Relaxed structures: C2/m Gd3BiO3(20-1) on I4/mcm BaTe2(101)

3 cells of Gd3BiO3(20-1) on 3 of BaTe2(101), with [010] along [10-1]; the film is strained by +3.9% and −2.7% in the plane and +0.3% along its normal. The learned potential PET-MAD placed the film on the substrate, for up to three pairs of terminations. DFT then relaxed up to 6 Å on each side of the interface, with the rest of the substrate held and the rest of the film rigid, and the same atoms of each slab alone.

The strained slab of C2/m Gd3BiO3(20-1) alone (24 Bi, 72 Gd and 72 O atoms), relaxed in r2SCAN+rVV10:
168
Lattice="-9.7266 6.1039 0 -0.8824 -12.2078 0 0 0 40.32" pbc="T T F"
Bi -2.298 -10.992 7.237
Bi -5.437 -8.986 7.25
Bi -8.723 -6.897 7.258
Gd -3.445 -2.113 8.259
Gd -6.696 -0.092 8.256
Gd -9.937 1.947 8.257
Gd -2.505 -7.806 8.994
Gd -5.738 -5.761 8.995
Gd -8.97 -3.721 8.999
O -1.57 -2.725 9.195
O -4.834 -0.715 9.218
O -8.06 1.334 9.194
O -1.11 -5.586 9.625
O -4.348 -3.558 9.618
O -7.605 -1.531 9.612
Gd -0.31 -0.722 9.696
Gd -3.561 1.303 9.722
Gd -6.8 3.352 9.689
O -0.645 -8.443 10.039
O -3.883 -6.41 10.042
O -7.12 -4.37 10.044
O -3.327 -9.121 10.542
O -6.563 -7.085 10.534
O -9.809 -5.045 10.533
Gd -2.729 -4.568 10.83
Gd -5.96 -2.521 10.818
Gd -9.213 -0.497 10.825
O -1.997 0.185 10.9
O -5.255 2.224 10.894
O -8.486 4.255 10.892
Gd -8.059 -5.863 11.649
Gd -1.574 -9.93 11.655
Gd -4.818 -7.896 11.655
O -1.766 -3.039 12.362
O -5.007 -1.001 12.364
O -8.253 1.03 12.362
Gd -2.729 -0.977 12.626
Gd -5.977 1.061 12.623
Gd -9.216 3.093 12.621
Bi -1.916 -6.872 13.219
Bi -5.158 -4.838 13.219
Bi -8.4 -2.803 13.219
Bi -4.018 -10.228 13.914
Bi -7.26 -8.193 13.914
Bi -10.502 -6.158 13.914
Gd -2.311 -3.9 14.55
Gd -5.553 -1.866 14.55
Gd -8.796 0.169 14.55
O -3.295 -1.884 14.805
O -6.538 0.15 14.805
O -9.78 2.185 14.805
Gd -1.122 -9.211 15.558
Gd -4.364 -7.176 15.558
Gd -7.606 -5.142 15.558
Gd -2.273 -0.27 16.168
Gd -5.515 1.764 16.168
Gd -8.757 3.799 16.168
O -2.957 -4.918 16.434
O -6.199 -2.883 16.434
O -9.441 -0.849 16.434
O -2.59 -7.955 16.692
O -5.832 -5.921 16.692
O -9.074 -3.886 16.692
O -2.062 -10.694 17.033
O -5.304 -8.659 17.033
O -8.546 -6.625 17.033
O -0.813 -1.527 17.286
O -4.056 0.507 17.286
O -7.298 2.542 17.286
Gd -1.496 -6.171 17.555
Gd -4.738 -4.137 17.555
Gd -7.98 -2.102 17.555
Gd -3.53 -9.437 18.169
Gd -6.772 -7.403 18.169
Gd -10.014 -5.368 18.169
O -0.476 -4.552 18.918
O -3.719 -2.517 18.918
O -6.961 -0.483 18.918
Gd -1.463 -2.538 19.174
Gd -4.705 -0.503 19.174
Gd -7.948 1.532 19.174
Bi -0.629 -8.422 19.808
Bi -3.871 -6.387 19.808
Bi -7.113 -4.353 19.808
Bi -1.848 0.431 20.504
Bi -5.09 2.465 20.504
Bi -8.332 4.5 20.504
Gd -1.024 -5.45 21.139
Gd -4.266 -3.415 21.139
Gd -7.509 -1.381 21.139
O -2.008 -3.434 21.394
O -5.251 -1.399 21.394
O -8.493 0.635 21.394
Gd -3.077 -8.726 22.148
Gd -6.319 -6.691 22.148
Gd -9.562 -4.657 22.148
Gd -0.986 -1.82 22.757
Gd -4.228 0.215 22.757
Gd -7.47 2.249 22.757
O -1.67 -6.467 23.023
O -4.912 -4.433 23.023
O -8.154 -2.398 23.023
O -1.302 -9.505 23.281
O -4.545 -7.47 23.281
O -7.787 -5.436 23.281
O -4.017 -10.209 23.622
O -7.259 -8.174 23.622
O -10.502 -6.14 23.622
O -2.768 -1.042 23.875
O -6.011 0.992 23.875
O -9.253 3.027 23.875
Gd -3.451 -5.686 24.145
Gd -6.693 -3.651 24.145
Gd -9.935 -1.617 24.145
Gd -2.243 -10.987 24.758
Gd -5.485 -8.952 24.758
Gd -8.727 -6.918 24.758
O -2.432 -4.067 25.508
O -5.674 -2.032 25.508
O -8.916 0.002 25.508
Gd -3.418 -2.053 25.763
Gd -6.66 -0.018 25.763
Gd -9.903 2.017 25.763
Bi -2.584 -7.937 26.398
Bi -5.826 -5.902 26.398
Bi -9.068 -3.868 26.398
Bi -0.561 -1.119 27.093
Bi -3.803 0.915 27.093
Bi -7.045 2.95 27.093
Gd -2.979 -4.965 27.729
Gd -6.222 -2.93 27.729
Gd -9.464 -0.896 27.729
O -0.706 -4.94 27.943
O -3.948 -2.906 27.943
O -7.191 -0.871 27.943
Gd -1.78 -10.255 28.693
Gd -5.022 -8.221 28.693
Gd -8.264 -6.186 28.693
O -3.721 -6.148 29.404
O -6.963 -4.114 29.404
O -10.205 -2.079 29.404
Gd -3.016 -1.425 29.553
Gd -6.258 0.61 29.553
Gd -9.5 2.645 29.553
O -3.282 -9.05 29.772
O -6.524 -7.015 29.772
O -9.767 -4.98 29.772
O -1.847 0.439 30.265
O -5.089 2.474 30.265
O -8.332 4.508 30.265
Gd -2.18 -7.291 30.589
Gd -5.422 -5.256 30.589
Gd -8.664 -3.221 30.589
O -1.358 -2.384 30.736
O -4.6 -0.35 30.736
O -7.842 1.685 30.736
O -0.895 -5.246 31.01
O -4.138 -3.211 31.01
O -7.38 -1.177 31.01
Gd -3.247 1.813 31.26
Gd -6.49 3.848 31.26
Gd -9.732 5.883 31.26
Gd -2.314 -3.91 31.97
Gd -5.556 -1.875 31.97
Gd -8.799 0.16 31.97
Bi -1.071 -9.131 33.1
Bi -4.314 -7.097 33.1
Bi -7.556 -5.062 33.1
